Relaxed surfaces of N9W6In4 (P-6m2)

Miller indices refer to the conventional cell with roughly a = 2.9 Å, c = 32.4 Å. A slab's termination, or an adsorbate's site, needn't be the most stable one. Unless it was free, the lattice is the bulk crystal's, which may come from another functional.

A (0001) slab (4 In, 9 N and 6 W atoms), relaxed in r2SCAN+rVV10:
19
Lattice="2.903 0 0 -1.4515 2.514 0 0 0 43.9927" pbc="T T F"
In 0 0 7.355
N 0 0 9.571
W 0 1.676 10.779
N 0 0 12.185
W 0 1.676 13.616
N 0 0 14.811
In 0 0 17.097
N 0 0 19.378
W 0 1.676 20.577
N 0 0 21.996
W 0 1.676 23.416
N 0 0 24.615
In 0 0 26.896
N 0 0 29.181
W 0 1.676 30.377
N 0 0 31.807
W 0 1.676 33.214
N 0 0 34.422
In 0 0 36.638

A (10-10) slab (20 In, 45 N and 30 W atoms), relaxed in r2SCAN+rVV10 with the first 38 atoms held:
95
Lattice="2.903 0 0 0 32.3573 0 0 0 25.6342" pbc="T T F"
W 0 1.42 10.722
W 0 8.38 10.722
W 0 11.216 10.722
W 0 21.142 10.722
W 0 23.978 10.722
W 0 30.937 10.722
N 0 0 12.398
N 0 2.619 12.398
In 0 4.901 12.398
N 0 7.184 12.398
N 0 9.809 12.398
N 0 12.424 12.398
In 0 14.626 12.398
In 0 17.731 12.398
N 0 19.933 12.398
N 0 22.548 12.398
N 0 25.174 12.398
In 0 27.456 12.398
N 0 29.739 12.398
W 1.451 1.42 13.236
W 1.451 8.38 13.236
W 1.451 11.216 13.236
W 1.451 21.142 13.236
W 1.451 23.978 13.236
W 1.451 30.937 13.236
N 1.451 0 14.912
N 1.451 2.619 14.912
In 1.451 4.901 14.912
N 1.451 7.184 14.912
N 1.451 9.809 14.912
N 1.451 12.424 14.912
In 1.451 14.626 14.912
In 1.451 17.731 14.912
N 1.451 19.933 14.912
N 1.451 22.548 14.912
N 1.451 25.174 14.912
In 1.451 27.456 14.912
N 1.451 29.739 14.912
In 0 14.283 6.659
In 0 18.074 6.659
In 0 4.848 7.239
In 0 27.509 7.239
N 0 2.588 7.414
N 0 7.118 7.436
N 0 12.27 7.389
N 0 20.087 7.389
N 0 25.24 7.436
N 0 29.769 7.414
N 0 0 7.583
N 0 9.715 7.595
N 0 22.643 7.595
W 1.451 1.457 8.174
W 1.451 8.257 8.183
W 1.451 11.141 8.179
W 1.451 21.216 8.179
W 1.451 24.101 8.183
W 1.451 30.9 8.174
In 1.451 14.549 9.559
In 1.451 17.809 9.559
In 1.451 4.882 9.819
N 1.451 12.366 9.848
N 1.451 19.991 9.848
In 1.451 27.475 9.819
N 1.451 0 9.929
N 1.451 2.586 9.888
N 1.451 7.188 9.914
N 1.451 9.792 9.934
N 1.451 22.566 9.934
N 1.451 25.169 9.914
N 1.451 29.772 9.888
W 0 1.433 15.71
W 0 8.372 15.713
W 0 11.222 15.716
W 0 21.135 15.716
W 0 23.985 15.713
W 0 30.925 15.71
N 0 0 17.301
N 0 9.807 17.318
N 0 22.55 17.318
N 0 2.558 17.49
N 0 7.242 17.476
N 0 12.369 17.473
N 0 19.988 17.473
N 0 25.116 17.476
N 0 29.8 17.49
In 0 4.901 17.743
In 0 27.457 17.743
In 0 14.58 17.791
In 0 17.777 17.791
W 1.451 1.341 18.116
W 1.451 8.453 18.118
W 1.451 11.132 18.132
W 1.451 21.226 18.132
W 1.451 23.904 18.118
W 1.451 31.016 18.116

A (10-11) slab (20 In, 45 N and 30 W atoms), relaxed in r2SCAN+rVV10 with the first 35 atoms held:
95
Lattice="2.903 0 0 1.4515 32.4548 0 0 0 27.6033" pbc="T T F"
N 2.903 6.772 11.566
W 2.903 30.585 11.735
N 2.903 9.39 11.769
W 1.451 0.961 11.955
N 2.903 11.997 11.972
In 2.903 14.193 12.142
In 2.903 17.288 12.383
W 1.451 7.9 12.494
N 2.903 19.484 12.554
W 1.451 10.727 12.714
N 2.903 22.091 12.756
N 2.903 24.709 12.96
In 2.903 26.984 13.136
N 2.903 29.26 13.313
W 1.451 20.624 13.483
N 2.903 31.871 13.516
N 1.451 2.026 13.719
W 1.451 23.451 13.702
In 1.451 4.302 13.896
N 1.451 6.578 14.072
W 1.451 30.39 14.242
N 1.451 9.195 14.276
W 2.903 0.766 14.461
N 1.451 11.802 14.478
In 1.451 13.998 14.649
In 1.451 17.093 14.889
W 2.903 7.705 15.001
N 1.451 19.289 15.06
W 2.903 10.533 15.22
N 1.451 21.896 15.263
N 1.451 24.514 15.466
In 1.451 26.79 15.643
N 1.451 29.065 15.82
W 2.903 20.429 15.989
N 1.451 31.676 16.022
In 2.903 18.099 6.739
N 2.903 20.067 7.556
N 2.903 22.59 7.987
N 2.903 25.187 8.033
In 2.903 27.459 8.002
N 2.903 29.691 8.345
W 1.451 21.12 8.45
In 1.451 4.685 8.729
W 1.451 23.993 8.688
N 2.903 32.255 8.715
N 1.451 2.396 8.754
N 1.451 6.949 9.11
W 1.451 30.758 9.193
In 1.451 14.222 9.261
W 2.903 1.209 9.416
N 1.451 9.531 9.474
N 1.451 12.102 9.507
In 1.451 17.602 9.583
W 2.903 8.019 9.947
N 1.451 19.779 10.013
W 2.903 10.911 10.186
N 1.451 22.328 10.306
N 1.451 24.911 10.499
In 1.451 27.209 10.569
N 1.451 29.491 10.81
W 2.903 20.863 10.982
N 1.451 32.063 11.054
N 2.903 2.19 11.216
W 2.903 23.654 11.214
In 2.903 4.486 11.312
N 2.903 1.823 16.247
W 2.903 23.267 16.175
In 2.903 4.094 16.582
N 2.903 6.388 16.595
W 2.903 30.184 16.706
N 2.903 9.005 16.755
W 1.451 0.583 16.936
N 2.903 11.608 16.996
In 2.903 13.803 17.354
W 1.451 7.513 17.467
W 1.451 10.347 17.693
In 2.903 16.919 17.746
N 2.903 19.147 17.652
N 2.903 21.721 17.683
N 2.903 24.266 18.013
W 1.451 20.339 18.398
N 2.903 28.923 18.393
N 2.903 31.485 18.407
In 2.903 26.572 18.467
W 1.451 23.014 18.573
N 1.451 1.566 18.807
N 1.451 6.241 19.143
W 1.451 30.085 19.113
N 1.451 8.813 19.178
W 2.903 0.303 19.327
In 1.451 3.872 19.379
N 1.451 11.352 19.554
W 2.903 7.396 19.869
W 2.903 10.063 20.1
In 1.451 13.526 20.125

A (10-15) slab (20 In, 45 N and 30 W atoms), relaxed in r2SCAN+rVV10 with the first 36 atoms held:
95
Lattice="2.903 0 0 1.4515 34.7132 0 0 0 26.498" pbc="T T F"
N 1.451 33.512 11.271
N 1.451 6.412 11.532
N 1.451 20.107 11.458
W 2.903 32.092 11.618
W 2.903 18.493 11.73
N 2.903 27.72 11.718
W 2.903 4.776 11.795
In 2.903 0.927 12.098
In 2.903 14.707 12.057
N 1.451 22.555 12.409
N 1.451 8.85 12.479
N 2.903 30.161 12.666
W 2.903 7.42 12.822
W 2.903 21.137 12.757
N 2.903 3.054 12.924
N 2.903 16.76 12.854
W 1.451 28.534 12.933
In 1.451 24.683 13.235
In 1.451 10.903 13.276
N 2.903 32.602 13.615
N 2.903 19.197 13.801
N 2.903 5.502 13.875
W 1.451 31.181 13.962
W 1.451 3.866 14.139
W 1.451 17.583 14.073
N 1.451 26.81 14.062
In 1.451 0.016 14.441
In 1.451 13.796 14.4
N 2.903 7.939 14.822
N 2.903 21.645 14.752
N 1.451 29.251 15.01
W 1.451 20.226 15.1
W 1.451 6.509 15.166
N 1.451 15.849 15.198
N 1.451 2.144 15.268
W 2.903 27.624 15.277
In 2.903 16.842 6.849
N 1.451 23.633 7.354
N 1.451 10.196 7.54
In 1.451 12.52 7.765
W 2.903 22.783 8.143
In 1.451 26.84 8.097
W 2.903 9.168 8.23
N 2.903 18.54 8.219
N 2.903 31.858 8.175
N 2.903 4.836 8.371
W 1.451 30.457 8.413
N 2.903 34.399 8.97
N 2.903 7.346 9.226
N 2.903 20.984 9.181
W 1.451 5.582 9.344
W 1.451 19.332 9.321
W 1.451 33.112 9.285
N 1.451 28.678 9.372
In 1.451 1.888 9.547
In 1.451 15.675 9.481
N 2.903 23.418 9.998
N 2.903 9.732 10.113
W 1.451 21.973 10.445
N 1.451 31.068 10.385
W 1.451 8.27 10.5
N 1.451 17.681 10.505
N 1.451 3.975 10.588
In 2.903 11.906 10.623
W 2.903 29.454 10.618
In 2.903 25.662 10.722
In 2.903 9.94 15.812
In 2.903 23.687 15.785
N 1.451 31.676 15.967
N 1.451 18.284 16.079
N 1.451 4.583 16.162
W 2.903 30.265 16.3
W 2.903 2.95 16.443
W 2.903 16.695 16.385
N 2.903 25.908 16.376
In 1.451 33.805 16.924
In 2.903 12.892 17.116
N 1.451 6.961 17.237
N 1.451 20.668 17.18
W 2.903 19.339 17.31
W 2.903 5.556 17.394
N 2.903 28.305 17.354
W 1.451 26.589 17.635
N 2.903 1.295 17.738
N 2.903 15.061 17.72
N 2.903 30.698 18.346
N 2.903 3.759 18.431
In 1.451 8.885 18.407
N 2.903 17.545 18.351
W 1.451 29.293 18.517
In 1.451 23.093 18.596
W 1.451 2.321 18.709
W 1.451 16.121 18.679
N 1.451 25.292 18.797
In 2.903 32.659 19.437

A (10-16) slab (20 In, 45 N and 30 W atoms), relaxed in r2SCAN+rVV10 with the first 34 atoms held:
95
Lattice="2.903 0 0 0 35.7006 0 0 0 25.9283" pbc="T T F"
W 0 20.316 11.012
N 0 4.642 11.102
W 1.451 2.992 11.257
In 1.451 34.831 11.307
N 0 29.327 11.515
In 1.451 23.823 11.722
W 1.451 27.686 11.674
N 0 18.312 11.927
W 1.451 16.683 12.093
N 0 7.012 12.207
In 1.451 12.884 12.17
N 1.451 1.2 12.271
W 1.451 5.562 12.456
N 0 31.7 12.621
N 1.451 25.892 12.687
W 1.451 30.26 12.874
N 0 20.692 13.037
In 0 9.008 13.137
N 1.451 14.88 13.101
W 1.451 19.254 13.291
N 1.451 3.579 13.381
W 0 1.929 13.536
In 0 33.769 13.585
N 1.451 28.265 13.793
In 0 22.761 14.001
W 0 26.624 13.953
N 1.451 17.25 14.206
In 0 11.822 14.449
W 0 15.621 14.371
N 0 0.137 14.55
N 1.451 5.949 14.485
W 0 4.5 14.734
N 1.451 30.638 14.9
N 0 24.829 14.965
In 1.451 15.736 6.789
N 0 8.713 7.399
N 0 20.283 7.553
N 0 33.062 7.595
W 1.451 18.875 7.707
In 0 11.025 7.78
N 1.451 3.282 7.856
W 1.451 7.629 7.999
N 1.451 27.929 8.265
W 1.451 32.241 8.416
N 0 22.775 8.521
N 1.451 17.031 8.583
In 0 0.475 8.665
W 1.451 21.469 8.748
W 0 3.98 8.876
N 1.451 5.733 8.863
In 0 24.937 9.245
W 0 28.623 9.277
N 1.451 30.382 9.255
In 0 14.063 9.583
N 1.451 19.369 9.716
W 0 17.742 9.844
N 1.451 8.05 9.916
N 0 2.264 10.009
W 0 6.568 10.199
N 1.451 32.734 10.297
N 0 26.952 10.426
In 1.451 10.183 10.572
W 0 31.241 10.616
N 0 15.927 10.83
N 1.451 21.741 10.76
W 0 29.22 15.141
N 0 13.833 15.34
N 1.451 19.615 15.324
N 0 2.513 15.604
In 1.451 7.899 15.597
W 0 18.184 15.568
W 1.451 0.867 15.777
N 0 27.219 16.011
In 1.451 32.702 16.005
W 1.451 25.563 16.189
In 1.451 21.682 16.419
N 0 16.133 16.491
W 1.451 14.418 16.661
N 0 4.82 16.834
W 1.451 3.406 16.896
N 1.451 34.83 16.96
In 1.451 10.897 17.294
W 1.451 28.106 17.303
N 0 29.515 17.258
N 1.451 23.827 17.372
N 0 18.475 17.631
N 1.451 13.021 17.713
W 1.451 17.053 17.708
N 1.451 1.546 17.813
W 0 0.093 17.999
In 0 6.673 18.108
N 1.451 26.244 18.222
W 0 24.79 18.408
In 0 31.411 18.447
In 0 20.358 18.843

A (10-15) slab (20 In, 45 N and 30 W atoms), relaxed in r2SCAN+rVV10 with the first 38 atoms held:
95
Lattice="2.903 0 0 1.4515 34.7132 0 0 0 26.1954" pbc="T T F"
In 2.903 13.634 10.933
In 2.903 27.414 10.892
N 2.903 0.62 11.271
N 1.451 8.233 11.532
N 1.451 21.928 11.458
W 2.903 33.912 11.618
W 2.903 20.314 11.73
N 2.903 29.541 11.718
W 2.903 6.597 11.795
In 2.903 2.748 12.098
In 2.903 16.528 12.057
N 1.451 24.376 12.409
N 1.451 10.67 12.479
N 2.903 31.982 12.666
W 2.903 9.241 12.822
W 2.903 22.957 12.757
N 2.903 4.875 12.924
N 2.903 18.58 12.854
W 1.451 30.355 12.933
In 1.451 26.503 13.235
In 1.451 12.723 13.276
N 2.903 34.423 13.615
N 2.903 21.018 13.801
N 2.903 7.323 13.875
W 1.451 33.002 13.962
W 1.451 5.687 14.139
W 1.451 19.403 14.073
N 1.451 28.631 14.062
In 1.451 1.837 14.441
In 1.451 15.617 14.4
N 2.903 9.76 14.822
N 2.903 23.465 14.752
N 1.451 31.072 15.01
W 1.451 22.047 15.1
W 1.451 8.33 15.166
N 1.451 17.67 15.198
N 1.451 3.965 15.268
W 2.903 29.445 15.277
In 2.903 18.656 6.864
In 2.903 4.927 7.037
N 1.451 25.469 7.365
N 1.451 12.061 7.613
In 1.451 14.352 8.057
N 2.903 20.366 8.219
W 2.903 24.614 8.15
In 1.451 28.575 8.221
N 2.903 33.663 8.18
N 2.903 6.7 8.285
W 2.903 10.998 8.252
W 1.451 32.256 8.411
N 1.451 1.487 9.003
N 2.903 22.808 9.182
W 2.903 0.193 9.289
N 2.903 9.15 9.262
W 1.451 21.156 9.321
W 1.451 7.465 9.394
N 1.451 30.486 9.379
In 1.451 3.67 9.537
In 1.451 17.498 9.493
N 2.903 25.239 10.009
N 2.903 11.548 10.144
W 1.451 23.792 10.447
N 1.451 32.882 10.381
W 1.451 10.093 10.517
N 1.451 19.503 10.505
N 1.451 5.811 10.563
W 2.903 31.27 10.621
In 2.903 11.762 15.806
In 2.903 25.504 15.791
N 1.451 33.491 15.959
N 1.451 20.105 16.08
N 1.451 6.407 16.16
W 2.903 32.083 16.284
W 2.903 4.779 16.442
W 2.903 18.516 16.386
N 2.903 27.728 16.389
In 2.903 0.828 17.047
In 2.903 14.717 17.122
N 1.451 8.793 17.239
N 1.451 22.49 17.177
W 2.903 21.161 17.31
N 2.903 30.117 17.35
W 2.903 7.392 17.386
W 1.451 28.423 17.639
N 2.903 16.882 17.719
N 2.903 3.153 17.784
N 2.903 32.467 18.331
N 2.903 5.609 18.43
In 1.451 10.72 18.408
N 2.903 19.367 18.351
W 1.451 31.166 18.511
In 1.451 24.935 18.619
W 1.451 4.173 18.713
W 1.451 17.942 18.68
N 1.451 27.144 18.821

A (10-16) slab (20 In, 45 N and 30 W atoms), relaxed in r2SCAN+rVV10 with the first 35 atoms held:
95
Lattice="2.903 0 0 0 35.7006 0 0 0 25.9678" pbc="T T F"
In 1.451 28.072 11.029
W 1.451 31.935 10.98
N 0 22.561 11.233
W 1.451 20.932 11.399
N 0 11.261 11.513
In 1.451 17.133 11.477
N 1.451 5.449 11.577
W 1.451 9.811 11.762
N 0 0.249 11.927
N 1.451 30.141 11.993
W 1.451 34.509 12.18
N 0 24.941 12.343
In 0 13.257 12.444
N 1.451 19.129 12.407
W 1.451 23.503 12.597
N 1.451 7.828 12.687
W 0 6.178 12.842
In 0 2.318 12.892
N 1.451 32.514 13.099
In 0 27.01 13.307
W 0 30.873 13.259
N 1.451 21.499 13.512
W 0 19.87 13.677
N 1.451 10.198 13.792
In 0 16.07 13.755
N 0 4.386 13.856
W 0 8.749 14.041
N 1.451 34.887 14.206
N 0 29.078 14.272
W 0 33.447 14.459
N 1.451 23.879 14.621
In 1.451 12.194 14.722
N 0 18.067 14.686
W 0 22.44 14.876
N 0 6.766 14.965
N 0 1.598 6.897
N 0 26.344 7.369
In 0 16.059 7.451
N 1.451 32.174 7.577
W 1.451 0.774 7.713
In 0 4.806 7.902
N 1.451 21.047 8.007
W 1.451 25.451 8.115
In 0 19.05 8.236
N 1.451 9.801 8.309
In 0 29.394 8.393
W 0 8.377 8.458
W 0 32.882 8.593
N 1.451 34.621 8.57
N 1.451 23.568 8.989
W 0 21.918 9.088
N 0 6.545 9.307
N 1.451 12.268 9.263
W 0 10.937 9.492
N 1.451 1.283 9.59
N 0 31.189 9.738
In 1.451 14.374 9.809
W 0 35.491 9.926
N 1.451 25.95 10
N 0 20.174 10.173
W 0 24.474 10.341
In 1.451 3.459 10.455
N 0 8.883 10.467
W 1.451 7.247 10.59
N 0 33.56 10.837
W 1.451 5.144 15.087
N 0 31.449 15.309
In 1.451 1.158 15.364
W 1.451 29.826 15.492
N 0 20.443 15.75
In 1.451 25.944 15.733
W 1.451 18.81 15.938
N 1.451 3.352 16.096
N 0 9.132 16.077
W 1.451 7.69 16.311
In 1.451 14.974 16.378
W 1.451 32.394 16.613
N 0 33.73 16.577
N 1.451 28.097 16.694
W 1.451 21.344 17.041
N 0 22.76 16.965
N 1.451 17.077 17.109
N 1.451 5.673 17.224
In 0 11.009 17.256
W 0 3.958 17.382
N 1.451 30.516 17.519
W 0 29.066 17.722
N 1.451 19.491 17.97
In 0 0.406 18.138
W 0 18.038 18.175
In 0 24.643 18.173
N 1.451 7.962 18.354
N 0 2.602 18.474
W 0 6.632 18.455
In 0 13.64 18.937

A (10-12) slab (20 In, 45 N and 30 W atoms), relaxed in r2SCAN+rVV10 with the first 49 atoms held:
95
Lattice="2.903 0 0 0 32.7456 0 0 0 29.473" pbc="T T F"
W 0 23.179 11.642
W 1.451 7.379 11.731
N 1.451 29 11.698
In 0 13.681 11.862
N 1.451 31.588 12.1
W 1.451 10.182 12.166
In 0 16.749 12.338
N 1.451 1.429 12.502
N 0 18.925 12.677
W 0 30.056 12.71
In 1.451 3.685 12.853
W 0 0.116 13.146
N 0 21.509 13.078
N 1.451 5.94 13.203
N 0 24.103 13.481
N 1.451 8.535 13.606
W 1.451 19.99 13.69
In 0 26.359 13.832
N 1.451 11.119 14.008
W 1.451 22.793 14.126
W 0 6.993 14.215
N 0 28.614 14.182
In 1.451 13.295 14.346
N 0 31.201 14.584
W 0 9.796 14.65
In 1.451 16.363 14.823
N 0 1.043 14.986
N 1.451 18.539 15.161
W 1.451 29.67 15.194
In 0 3.299 15.337
N 1.451 21.123 15.562
W 1.451 32.476 15.63
N 0 5.554 15.687
N 1.451 23.717 15.966
N 0 8.149 16.091
W 0 19.604 16.175
In 1.451 25.973 16.316
N 0 10.733 16.492
W 0 22.407 16.61
W 1.451 6.607 16.699
N 1.451 28.228 16.667
In 0 12.909 16.83
W 1.451 9.41 17.135
N 1.451 30.815 17.069
In 0 15.977 17.307
N 1.451 0.657 17.471
N 0 18.153 17.645
W 0 29.284 17.679
In 1.451 2.913 17.821
In 0 17.986 6.761
N 0 19.864 7.752
N 0 22.358 8.348
N 0 24.951 8.591
W 1.451 20.864 8.71
In 0 27.226 8.748
W 1.451 23.71 9.151
N 0 29.43 9.259
In 1.451 17.293 9.594
N 0 31.965 9.82
N 0 1.818 10.073
N 1.451 19.409 10.166
W 1.451 30.425 10.188
In 0 4.123 10.312
W 1.451 0.578 10.633
N 1.451 21.924 10.644
N 0 6.367 10.804
N 1.451 24.485 11.026
W 0 20.416 11.217
N 0 8.896 11.34
In 1.451 26.766 11.287
N 0 11.474 11.644
N 0 20.723 17.983
W 0 32.111 18.081
N 1.451 5.173 18.183
N 1.451 7.771 18.548
W 1.451 19.268 18.545
N 0 23.239 18.516
N 1.451 10.352 18.985
W 1.451 21.934 18.972
W 0 6.229 19.143
In 0 25.533 19.103
N 0 27.899 19.254
In 1.451 12.516 19.482
N 0 30.463 19.456
W 0 9.037 19.584
N 0 0.218 20.003
W 1.451 29.01 20.06
W 1.451 31.67 20.451
In 0 2.484 20.623
N 0 4.838 20.71
N 0 7.398 20.953
W 1.451 5.932 21.529
N 0 9.908 21.505
W 1.451 8.576 21.963
In 0 12.001 22.293

A (10-13) slab (20 In, 45 N and 30 W atoms), relaxed in r2SCAN+rVV10 with the first 34 atoms held:
95
Lattice="2.903 0 0 1.4515 33.2247 0 0 0 26.7679" pbc="T T F"
N 1.451 0.838 11.285
W 2.903 19.829 11.409
N 1.451 23.946 11.508
W 1.451 9.591 11.604
In 2.903 13.103 11.562
In 1.451 3.061 11.803
W 1.451 32.705 11.829
In 1.451 26.169 12.026
W 2.903 22.591 12.053
N 1.451 5.284 12.321
In 2.903 16.127 12.267
N 1.451 28.392 12.544
N 2.903 18.271 12.767
N 1.451 7.841 12.917
N 1.451 30.942 13.139
W 2.903 6.258 13.409
N 2.903 20.818 13.36
N 1.451 10.388 13.511
W 2.903 29.369 13.632
N 2.903 0.267 13.733
W 1.451 19.258 13.857
In 1.451 12.532 14.01
N 2.903 23.375 13.956
W 2.903 9.02 14.052
In 2.903 2.49 14.251
W 2.903 32.134 14.277
W 1.451 22.02 14.501
In 2.903 25.598 14.475
In 1.451 15.556 14.715
N 2.903 4.713 14.769
N 2.903 27.821 14.993
N 1.451 17.701 15.215
N 2.903 7.27 15.365
N 2.903 30.371 15.587
In 2.903 17.723 6.795
N 1.451 6.503 7.537
N 1.451 29.674 7.752
N 2.903 19.539 7.913
N 1.451 8.961 8.232
W 2.903 7.337 8.447
N 1.451 32.117 8.45
N 1.451 11.465 8.667
In 1.451 13.59 8.724
N 2.903 21.971 8.698
W 2.903 30.494 8.67
N 2.903 1.401 8.87
W 1.451 20.452 8.948
W 2.903 10.173 9.144
N 2.903 24.516 9.094
In 2.903 3.619 9.199
W 1.451 0.136 9.359
In 2.903 26.75 9.423
In 1.451 16.813 9.535
W 1.451 23.26 9.591
N 2.903 5.875 9.9
N 2.903 29.007 10.109
N 1.451 18.899 10.302
N 2.903 8.393 10.519
N 2.903 31.512 10.74
W 1.451 6.835 10.98
N 1.451 21.399 10.965
N 2.903 10.932 11.065
W 1.451 29.951 11.201
W 1.451 5.685 15.822
N 1.451 20.258 15.786
N 2.903 9.807 15.973
W 1.451 28.795 16.045
N 2.903 32.911 16.2
W 2.903 18.694 16.269
N 1.451 22.803 16.417
W 1.451 8.452 16.481
In 2.903 11.922 16.657
W 1.451 31.576 16.701
In 1.451 1.898 16.837
W 2.903 21.467 16.917
In 1.451 25.016 17.06
N 1.451 4.161 17.259
In 2.903 14.952 17.507
N 1.451 27.282 17.491
N 1.451 6.695 17.725
N 2.903 17.172 17.717
N 1.451 29.819 17.943
W 2.903 5.194 18.185
N 2.903 19.715 18.163
W 2.903 28.318 18.414
N 1.451 9.162 18.46
W 1.451 18.23 18.641
N 1.451 32.289 18.696
W 2.903 7.8 18.817
N 2.903 22.187 18.904
W 2.903 30.931 19.034
W 1.451 20.833 19.251
In 1.451 11.219 19.358
In 2.903 1.16 19.506
In 2.903 24.278 19.725

A (10-14) slab (20 In, 45 N and 30 W atoms), relaxed in r2SCAN+rVV10 with the first 34 atoms held:
95
Lattice="2.903 0 0 0 33.8839 0 0 0 26.6163" pbc="T T F"
In 1.451 3.934 11.225
N 0 29.891 11.394
W 1.451 10.461 11.499
In 0 13.967 11.711
N 1.451 22.278 11.661
N 1.451 6.114 11.903
W 0 20.687 12.044
N 0 32.392 12.172
N 1.451 24.786 12.44
In 0 16.932 12.632
W 1.451 30.787 12.55
N 1.451 8.621 12.682
N 0 1.008 12.949
W 0 23.395 12.886
W 0 7.007 13.058
In 1.451 26.965 13.118
N 0 19.035 13.286
W 1.451 33.499 13.393
N 1.451 11.118 13.458
In 0 3.188 13.626
N 1.451 29.145 13.795
W 0 9.715 13.9
In 1.451 13.221 14.112
N 0 21.532 14.062
N 0 5.368 14.304
W 1.451 19.941 14.445
N 1.451 31.646 14.572
N 0 24.04 14.841
In 1.451 16.186 15.033
W 0 30.041 14.951
N 0 7.875 15.083
N 1.451 0.262 15.349
W 1.451 22.649 15.286
W 1.451 6.261 15.459
In 0 18.704 7.323
N 1.451 25.522 7.328
N 0 33.762 7.58
In 1.451 28.753 7.844
W 1.451 32.38 7.91
N 1.451 9.954 8.1
N 0 2.461 8.212
W 0 24.728 8.174
W 0 8.544 8.431
In 0 4.72 8.543
N 0 20.518 8.525
W 1.451 1.203 8.607
N 1.451 12.534 8.692
In 1.451 14.685 8.93
N 1.451 30.676 8.99
W 0 11.248 9.099
N 0 23.005 9.333
N 0 6.875 9.527
W 1.451 21.366 9.583
N 1.451 33.127 9.837
In 1.451 17.736 9.995
N 0 25.488 9.98
W 0 31.539 10.178
N 0 9.363 10.34
W 1.451 24.075 10.524
In 0 27.77 10.544
N 1.451 1.736 10.56
W 1.451 7.75 10.684
N 1.451 19.802 10.878
W 0 0.35 11.009
N 0 11.849 11.052
N 1.451 18.295 15.7
In 0 26.15 15.736
W 0 32.755 15.777
N 0 10.351 15.862
In 1.451 2.364 16.244
N 0 28.412 16.183
W 1.451 8.958 16.303
N 1.451 20.782 16.398
N 1.451 4.626 16.675
In 0 12.423 16.703
W 0 19.221 16.819
N 0 30.871 16.974
N 1.451 23.236 17.332
W 1.451 29.196 17.381
N 1.451 7.081 17.488
W 0 21.922 17.554
In 0 15.487 17.794
N 0 33.301 17.786
W 0 5.388 17.885
W 1.451 31.99 18.056
N 1.451 9.539 18.305
N 0 17.679 18.263
W 0 8.146 18.579
In 1.451 25.788 18.598
N 0 20.207 18.719
N 1.451 28.003 18.65
In 0 1.97 19.099
N 0 4.176 19.134
W 1.451 18.807 19.147
In 1.451 11.532 19.36
